Relaxed structures from a DFT study of interstitial Fe at the 30° Shockley partial in Si (Fd-3m)

They can include metastable forms and reference structures, such as a clean host or a free molecule. Learned potentials proposed many of the starting structures, and made any amorphous part.

The defect in the dipole's cell (FeSi576, charge +1, net moment 3 μB), relaxed in r2SCAN:
577
Lattice="20.5541 -18.8822 0.9265 19.5229 18.8822 -0.7957 0 0 15.3992" pbc="T T T"
Si 11.993 9.029 -0.319
Si 27.565 9.823 -0.266
Si 16.5 5.888 -0.151
Si 25.386 6.671 -0.175
Si 25.361 9.019 -0.184
Si 14.233 9.809 -0.203
Si 14.259 12.177 -0.182
Si 16.55 3.532 -0.086
Si 23.221 3.53 -0.076
Si 23.174 5.882 -0.124
Si 18.725 6.667 -0.123
Si 18.706 9.023 -0.138
Si 20.93 9.806 -0.134
Si 20.939 12.162 -0.105
Si 23.158 12.948 -0.131
Si 16.501 12.952 -0.115
Si 23.193 15.304 -0.065
Si 21.014 2.739 -0.048
Si 16.559 15.312 -0.042
Si 18.801 16.105 -0.017
Si 12.379 -0.41 0.14
Si 18.913 -0.398 0.081
Si 14.551 0.39 0.067
Si 21.117 0.386 0.06
Si 12.422 -2.777 0.265
Si 25.758 -2.748 0.251
Si 28.088 -6.661 0.401
Si 10.286 -6.032 0.433
Si 10.283 -3.724 0.436
Si 30.327 -3.448 0.441
Si 30.323 -5.839 0.502
Si 8.048 -6.727 0.556
Si 5.877 -2.774 0.671
Si 32.596 -2.722 0.826
Si 5.951 -0.393 0.849
Si 3.787 0.408 0.941
Si 39.552 -0.41 1.068
Si 37.361 0.396 1.119
Si 4.064 2.763 1.163
Si 6.333 3.53 1.243
Si 32.817 -0.38 1.279
Si 6.378 5.894 1.319
Si 33.157 3.616 1.415
Si 33.163 5.97 1.456
Si 8.627 6.647 1.518
Si 28.71 6.716 1.606
Si 28.685 9.056 1.633
Si 10.876 9.84 1.578
Si 9.185 -0.624 1.717
Si 10.949 2.694 1.68
Si 30.884 2.868 1.665
Si 13.136 5.879 1.679
Si 26.509 5.898 1.742
Si 15.357 9.03 1.736
Si 24.252 9.799 1.75
Si 24.337 2.741 1.848
Si 13.173 3.516 1.761
Si 26.534 3.545 1.772
Si 19.842 5.88 1.811
Si 15.367 6.668 1.758
Si 22.059 6.664 1.801
Si 22.037 9.016 1.788
Si 17.589 9.809 1.783
Si 24.253 12.148 1.775
Si 17.607 12.168 1.812
Si 19.836 12.952 1.829
Si 28.83 -0.383 1.936
Si 24.476 0.387 1.936
Si 17.678 2.743 1.862
Si 19.895 3.526 1.867
Si 19.887 15.309 1.901
Si 22.112 16.106 1.884
Si 15.596 -0.399 2.041
Si 22.27 -0.402 1.976
Si 11.245 0.368 2.037
Si 17.801 0.391 2.003
Si 17.971 -16.117 2.091
Si 20.196 -15.318 2.076
Si 20.246 -12.962 2.148
Si 20.177 -3.535 2.112
Si 15.726 -2.753 2.127
Si 22.395 -2.755 2.117
Si 22.475 -12.178 2.167
Si 15.851 -12.15 2.206
Si 15.828 -9.802 2.227
Si 22.489 -9.818 2.196
Si 18.044 -9.022 2.192
Si 24.722 -9.04 2.243
Si 18.018 -6.67 2.179
Si 24.709 -6.678 2.221
Si 13.572 -5.903 2.241
Si 20.235 -5.889 2.169
Si 13.527 -3.55 2.192
Si 26.901 -3.528 2.218
Si 11.379 -9.055 2.334
Si 26.941 -5.892 2.299
Si 9.169 -2.883 2.328
Si 29.128 -2.709 2.299
Si 30.89 0.61 2.268
Si 29.201 -9.852 2.401
Si 11.374 -6.717 2.37
Si 31.45 -6.66 2.461
Si 6.941 -5.957 2.5
Si 6.96 -3.618 2.546
Si 33.699 -5.906 2.66
Si 33.744 -3.541 2.735
Si 7.255 0.365 2.698
Si 36.011 -2.772 2.816
Si 2.717 -0.408 2.86
Si 0.526 0.398 2.912
Si 36.289 -0.415 3.039
Si 34.117 0.374 3.129
Si 7.477 2.706 3.151
Si 34.231 2.75 3.31
Fe 31.985 4.394 3.405
Si 32.065 6.772 3.429
Si 9.748 3.433 3.536
Si 29.668 3.685 3.543
Si 9.753 5.824 3.477
Si 29.788 6.004 3.544
Si 11.993 9.03 3.532
Si 11.988 6.649 3.577
Si 14.231 9.813 3.649
Si 27.579 9.811 3.585
Si 14.316 2.736 3.728
Si 27.56 2.718 3.719
Si 16.494 5.883 3.699
Si 23.181 5.882 3.723
Si 18.72 6.665 3.727
Si 25.392 6.675 3.672
Si 18.706 9.022 3.71
Si 25.366 9.024 3.664
Si 20.929 9.807 3.715
Si 14.253 12.183 3.674
Si 20.945 12.164 3.742
Si 16.495 12.954 3.739
Si 23.167 12.95 3.716
Si 27.69 0.364 3.84
Si 21.023 2.74 3.801
Si 16.542 3.526 3.766
Si 23.231 3.528 3.775
Si 16.547 15.314 3.816
Si 23.215 15.308 3.78
Si 18.787 16.105 3.839
Si 18.955 -0.396 3.919
Si 25.51 -0.412 3.913
Si 14.438 0.386 3.948
Si 21.16 0.388 3.899
Si 21.276 -16.117 3.996
Si 16.903 -15.303 4.04
Si 23.519 -15.322 4.021
Si 19.056 -2.75 4.027
Si 12.225 -0.428 4.047
Si 16.936 -12.952 4.112
Si 23.578 -12.963 4.095
Si 19.152 -12.167 4.085
Si 19.15 -9.811 4.114
Si 21.373 -9.032 4.118
Si 21.351 -6.677 4.103
Si 16.905 -5.891 4.105
Si 23.576 -5.901 4.131
Si 16.848 -3.538 4.052
Si 23.52 -3.546 4.065
Si 12.415 -2.774 4.123
Si 25.741 -2.756 4.106
Si 25.82 -12.188 4.161
Si 12.497 -9.785 4.243
Si 25.844 -9.82 4.182
Si 14.722 -9.026 4.164
Si 14.693 -6.675 4.156
Si 28.085 -9.041 4.299
Si 28.092 -6.661 4.251
Si 10.243 -5.912 4.293
Si 30.331 -5.844 4.349
Si 10.224 -3.551 4.3
Si 30.343 -3.455 4.287
Si 8.045 -6.724 4.407
Si 5.917 -2.793 4.513
Si 6.132 -0.431 4.636
Si 32.626 -2.74 4.657
Si 3.924 0.391 4.745
Si 30.936 0.614 4.718
Si 32.983 -0.408 5.029
Si 39.493 -0.408 4.957
Si 37.299 0.396 5.023
Si 4.084 2.755 5.002
Si 6.346 3.519 5.077
Si 6.386 5.887 5.16
Si 33.186 3.613 5.291
Si 30.92 2.868 5.353
Si 33.164 5.976 5.356
Si 8.632 6.645 5.363
Si 10.875 9.841 5.429
Si 10.921 2.68 5.545
Si 13.127 5.869 5.533
Si 28.706 6.716 5.512
Si 28.684 9.055 5.503
Si 13.158 3.501 5.616
Si 26.502 5.9 5.592
Si 15.361 6.66 5.608
Si 22.061 6.663 5.647
Si 15.355 9.023 5.584
Si 22.036 9.016 5.636
Si 17.589 9.804 5.632
Si 24.251 9.797 5.6
Si 24.249 12.145 5.629
Si 28.987 -0.359 5.7
Si 17.683 2.745 5.708
Si 24.329 2.74 5.715
Si 19.898 3.527 5.715
Si 26.523 3.548 5.658
Si 19.844 5.881 5.657
Si 17.611 12.164 5.658
Si 19.841 12.951 5.675
Si 19.895 15.308 5.743
Si 22.122 16.106 5.724
Si 15.631 -0.4 5.846
Si 17.827 0.393 5.824
Si 24.441 0.387 5.836
Si 20.186 -15.318 5.936
Si 22.244 -0.404 5.856
Si 17.957 -16.118 5.954
Si 20.242 -12.961 6.006
Si 22.471 -12.173 6.021
Si 15.851 -12.147 6.048
Si 22.489 -9.813 6.047
Si 18.044 -9.021 6.044
Si 18.015 -6.669 6.034
Si 20.233 -5.89 6.022
Si 13.534 -3.553 6.041
Si 20.174 -3.536 5.965
Si 15.731 -2.753 5.97
Si 22.39 -2.756 5.971
Si 11.089 0.349 5.987
Si 15.828 -9.8 6.082
Si 24.723 -9.034 6.095
Si 24.716 -6.67 6.071
Si 13.577 -5.906 6.086
Si 26.951 -5.88 6.146
Si 26.918 -3.511 6.064
Si 29.157 -2.693 6.135
Si 11.379 -9.059 6.187
Si 11.378 -6.723 6.173
Si 29.202 -9.854 6.25
Si 31.446 -6.658 6.316
Si 9.142 -2.873 6.306
Si 6.935 -5.959 6.355
Si 6.942 -3.622 6.425
Si 33.691 -5.9 6.519
Si 33.731 -3.532 6.603
Si 35.994 -2.769 6.677
Si 2.778 -0.406 6.656
Si 0.585 0.397 6.721
Si 7.09 0.394 6.651
Si 36.157 -0.406 6.935
Si 9.141 -0.621 6.961
Si 33.944 0.402 7.047
Si 7.447 2.724 7.021
Si 34.166 2.758 7.207
Si 9.746 5.83 7.331
Si 32.022 6.727 7.287
Si 9.732 3.442 7.392
Si 29.853 3.558 7.374
Si 29.83 5.913 7.397
Si 11.984 6.649 7.428
Si 11.993 9.029 7.38
Si 27.565 9.822 7.435
Si 16.5 5.888 7.548
Si 25.384 6.67 7.524
Si 25.36 9.019 7.515
Si 14.233 9.809 7.496
Si 14.259 12.176 7.518
Si 27.847 0.417 7.637
Si 14.331 2.737 7.574
Si 27.664 2.763 7.558
Si 16.55 3.532 7.614
Si 23.219 3.53 7.632
Si 23.173 5.882 7.574
Si 18.725 6.667 7.576
Si 18.706 9.024 7.561
Si 20.93 9.806 7.566
Si 20.939 12.162 7.594
Si 23.158 12.948 7.568
Si 16.501 12.951 7.584
Si 23.193 15.304 7.634
Si 25.634 -0.398 7.733
Si 21.013 2.739 7.654
Si 16.56 15.31 7.658
Si 18.802 16.104 7.683
Si 21.291 -16.117 7.84
Si 12.379 -0.41 7.839
Si 18.913 -0.398 7.781
Si 14.551 0.389 7.767
Si 21.117 0.386 7.761
Si 16.864 -15.314 7.896
Si 23.531 -15.324 7.862
Si 23.584 -12.965 7.94
Si 19.138 -12.172 7.938
Si 16.84 -3.536 7.904
Si 23.531 -3.536 7.913
Si 19.048 -2.751 7.879
Si 16.915 -12.957 7.967
Si 25.826 -12.194 8.005
Si 19.148 -9.815 7.965
Si 25.846 -9.825 8.03
Si 14.711 -9.029 8.017
Si 21.372 -9.032 7.969
Si 14.684 -6.679 8.009
Si 21.356 -6.674 7.952
Si 16.895 -5.889 7.957
Si 23.582 -5.894 7.98
Si 12.422 -2.777 7.965
Si 25.758 -2.748 7.952
Si 12.497 -9.811 8.1
Si 28.084 -9.042 8.147
Si 28.088 -6.661 8.102
Si 10.287 -6.032 8.137
Si 10.283 -3.724 8.136
Si 30.328 -3.447 8.144
Si 30.323 -5.839 8.202
Si 8.048 -6.728 8.254
Si 5.877 -2.774 8.371
Si 32.598 -2.723 8.529
Si 5.951 -0.393 8.549
Si 3.786 0.408 8.641
Si 39.553 -0.41 8.767
Si 37.362 0.395 8.82
Si 4.063 2.763 8.863
Si 6.332 3.529 8.943
Si 32.817 -0.383 8.987
Si 6.378 5.894 9.018
Si 33.106 3.615 9.148
Si 33.139 5.952 9.184
Si 8.627 6.647 9.217
Si 30.902 2.87 9.349
Si 28.696 6.722 9.316
Si 28.688 9.059 9.332
Si 10.876 9.839 9.278
Si 9.185 -0.624 9.416
Si 10.949 2.694 9.379
Si 13.136 5.879 9.379
Si 26.503 5.897 9.438
Si 15.357 9.03 9.435
Si 13.173 3.516 9.461
Si 26.548 3.544 9.488
Si 19.843 5.88 9.51
Si 15.367 6.668 9.458
Si 22.06 6.664 9.5
Si 22.037 9.016 9.487
Si 17.589 9.808 9.483
Si 24.253 9.798 9.45
Si 24.254 12.147 9.475
Si 17.607 12.168 9.512
Si 19.837 12.952 9.529
Si 28.828 -0.382 9.644
Si 24.477 0.39 9.639
Si 17.678 2.744 9.563
Si 24.35 2.743 9.551
Si 19.895 3.526 9.569
Si 19.887 15.309 9.601
Si 22.112 16.105 9.583
Si 15.596 -0.399 9.741
Si 22.272 -0.402 9.676
Si 11.245 0.368 9.736
Si 17.801 0.391 9.703
Si 17.963 -16.119 9.795
Si 20.189 -15.319 9.776
Si 20.178 -3.535 9.812
Si 15.726 -2.752 9.828
Si 22.396 -2.754 9.817
Si 20.243 -12.962 9.851
Si 15.826 -12.153 9.906
Si 22.473 -12.178 9.867
Si 15.825 -9.804 9.931
Si 22.488 -9.819 9.896
Si 18.041 -9.023 9.892
Si 24.72 -9.041 9.943
Si 18.017 -6.671 9.879
Si 24.709 -6.679 9.921
Si 13.571 -5.903 9.943
Si 20.235 -5.889 9.869
Si 13.527 -3.55 9.892
Si 26.901 -3.529 9.918
Si 26.94 -5.892 9.999
Si 9.169 -2.884 10.028
Si 29.125 -2.708 9.999
Si 30.888 0.611 9.961
Si 29.201 -9.853 10.101
Si 11.386 -9.06 10.051
Si 11.376 -6.722 10.072
Si 31.45 -6.661 10.161
Si 6.942 -5.958 10.199
Si 6.961 -3.619 10.245
Si 33.7 -5.909 10.36
Si 33.746 -3.545 10.436
Si 7.255 0.365 10.397
Si 36.013 -2.777 10.516
Si 2.717 -0.408 10.559
Si 0.526 0.397 10.612
Si 36.29 -0.422 10.738
Si 34.126 0.378 10.83
Si 7.477 2.706 10.851
Si 34.204 2.759 11.009
Si 32.028 6.721 11.125
Si 9.748 3.433 11.236
Si 29.786 3.717 11.241
Si 9.753 5.824 11.176
Si 29.79 6.025 11.245
Si 11.993 9.029 11.231
Si 11.988 6.648 11.277
Si 14.231 9.812 11.349
Si 27.58 9.812 11.285
Si 14.316 2.736 11.427
Si 27.65 2.766 11.414
Si 16.495 5.884 11.399
Si 23.182 5.882 11.423
Si 18.722 6.665 11.427
Si 25.392 6.674 11.372
Si 18.706 9.023 11.41
Si 25.368 9.024 11.364
Si 20.93 9.807 11.415
Si 14.253 12.181 11.374
Si 20.945 12.164 11.442
Si 23.167 12.95 11.416
Si 16.495 12.952 11.44
Si 27.693 0.399 11.539
Si 21.028 2.741 11.501
Si 16.542 3.526 11.466
Si 23.237 3.528 11.476
Si 16.548 15.312 11.517
Si 23.215 15.307 11.479
Si 18.788 16.105 11.539
Si 18.956 -0.395 11.619
Si 25.522 -0.401 11.612
Si 14.438 0.387 11.648
Si 21.16 0.388 11.598
Si 21.272 -16.117 11.696
Si 16.884 -15.313 11.743
Si 23.516 -15.322 11.721
Si 19.057 -2.749 11.726
Si 12.225 -0.428 11.746
Si 16.921 -12.957 11.811
Si 23.578 -12.963 11.795
Si 19.14 -12.171 11.784
Si 19.148 -9.814 11.813
Si 21.372 -9.033 11.817
Si 21.351 -6.676 11.803
Si 16.905 -5.89 11.805
Si 23.577 -5.899 11.831
Si 16.849 -3.538 11.752
Si 23.524 -3.543 11.765
Si 12.415 -2.774 11.822
Si 25.744 -2.748 11.805
Si 25.82 -12.188 11.86
Si 12.511 -9.83 11.944
Si 25.844 -9.821 11.882
Si 14.715 -9.025 11.864
Si 14.694 -6.676 11.855
Si 28.084 -9.042 11.998
Si 28.092 -6.662 11.95
Si 10.244 -5.912 11.993
Si 30.33 -5.844 12.048
Si 10.225 -3.552 12
Si 30.342 -3.456 11.986
Si 8.045 -6.724 12.107
Si 5.918 -2.794 12.213
Si 6.131 -0.431 12.336
Si 32.626 -2.741 12.355
Si 3.924 0.39 12.444
Si 30.933 0.608 12.417
Si 32.982 -0.411 12.723
Si 39.493 -0.409 12.657
Si 37.299 0.394 12.721
Si 4.083 2.754 12.701
Si 6.346 3.519 12.776
Si 33.127 3.618 12.943
Si 6.386 5.887 12.859
Si 33.145 5.954 13.023
Si 30.933 2.861 13.068
Si 8.632 6.645 13.062
Si 10.875 9.841 13.128
Si 10.921 2.68 13.244
Si 13.127 5.869 13.233
Si 28.694 6.725 13.203
Si 28.688 9.061 13.204
Si 13.158 3.501 13.315
Si 26.544 3.547 13.34
Si 26.5 5.898 13.294
Si 15.361 6.66 13.308
Si 22.063 6.663 13.347
Si 15.355 9.023 13.284
Si 22.036 9.016 13.335
Si 17.589 9.804 13.332
Si 24.251 9.797 13.299
Si 24.249 12.145 13.329
Si 28.985 -0.363 13.389
Si 17.683 2.745 13.407
Si 24.346 2.743 13.411
Si 19.899 3.527 13.413
Si 19.845 5.881 13.358
Si 17.611 12.164 13.359
Si 19.841 12.951 13.375
Si 19.895 15.308 13.443
Si 22.123 16.106 13.423
Si 15.631 -0.4 13.545
Si 17.827 0.393 13.523
Si 24.442 0.39 13.533
Si 20.181 -15.318 13.637
Si 22.246 -0.403 13.555
Si 17.952 -16.119 13.654
Si 20.24 -12.961 13.701
Si 15.831 -12.15 13.749
Si 22.469 -12.174 13.719
Si 22.488 -9.814 13.746
Si 18.042 -9.023 13.743
Si 18.015 -6.67 13.732
Si 20.232 -5.89 13.721
Si 13.534 -3.554 13.74
Si 20.175 -3.536 13.664
Si 15.731 -2.753 13.669
Si 22.391 -2.755 13.67
Si 11.089 0.349 13.686
Si 15.827 -9.802 13.778
Si 24.722 -9.035 13.794
Si 24.715 -6.671 13.77
Si 13.577 -5.906 13.784
Si 26.949 -5.881 13.845
Si 26.916 -3.514 13.762
Si 29.153 -2.694 13.832
Si 29.202 -9.854 13.949
Si 11.387 -9.064 13.871
Si 11.38 -6.728 13.871
Si 31.445 -6.659 14.015
Si 9.142 -2.872 14.005
Si 6.935 -5.96 14.055
Si 6.943 -3.623 14.125
Si 33.691 -5.901 14.219
Si 33.73 -3.532 14.3
Si 35.994 -2.769 14.376
Si 2.778 -0.407 14.356
Si 0.585 0.397 14.421
Si 7.09 0.394 14.35
Si 36.156 -0.405 14.633
Si 9.141 -0.62 14.66
Si 33.944 0.404 14.738
Si 7.447 2.724 14.721
Si 34.159 2.763 14.836
Si 9.746 5.83 15.03
Si 32.025 6.722 14.964
Si 9.732 3.442 15.092
Si 29.858 3.557 15.076
Si 29.831 5.912 15.082
Si 11.984 6.649 15.128
Si 27.849 0.415 15.329
Si 14.33 2.736 15.273
Si 27.668 2.761 15.256
Si 25.635 -0.398 15.43
Si 21.292 -16.117 15.537
Si 16.861 -15.315 15.602
Si 23.532 -15.324 15.56
Si 23.584 -12.965 15.637
Si 19.139 -12.172 15.634
Si 16.84 -3.536 15.603
Si 23.531 -3.536 15.612
Si 19.049 -2.751 15.578
Si 16.917 -12.958 15.658
Si 25.826 -12.194 15.704
Si 19.148 -9.815 15.662
Si 25.846 -9.825 15.729
Si 14.712 -9.029 15.712
Si 21.373 -9.031 15.668
Si 14.684 -6.68 15.707
Si 21.356 -6.674 15.651
Si 16.895 -5.889 15.656
Si 23.583 -5.894 15.679
Si 12.498 -9.814 15.79
Si 28.084 -9.042 15.847
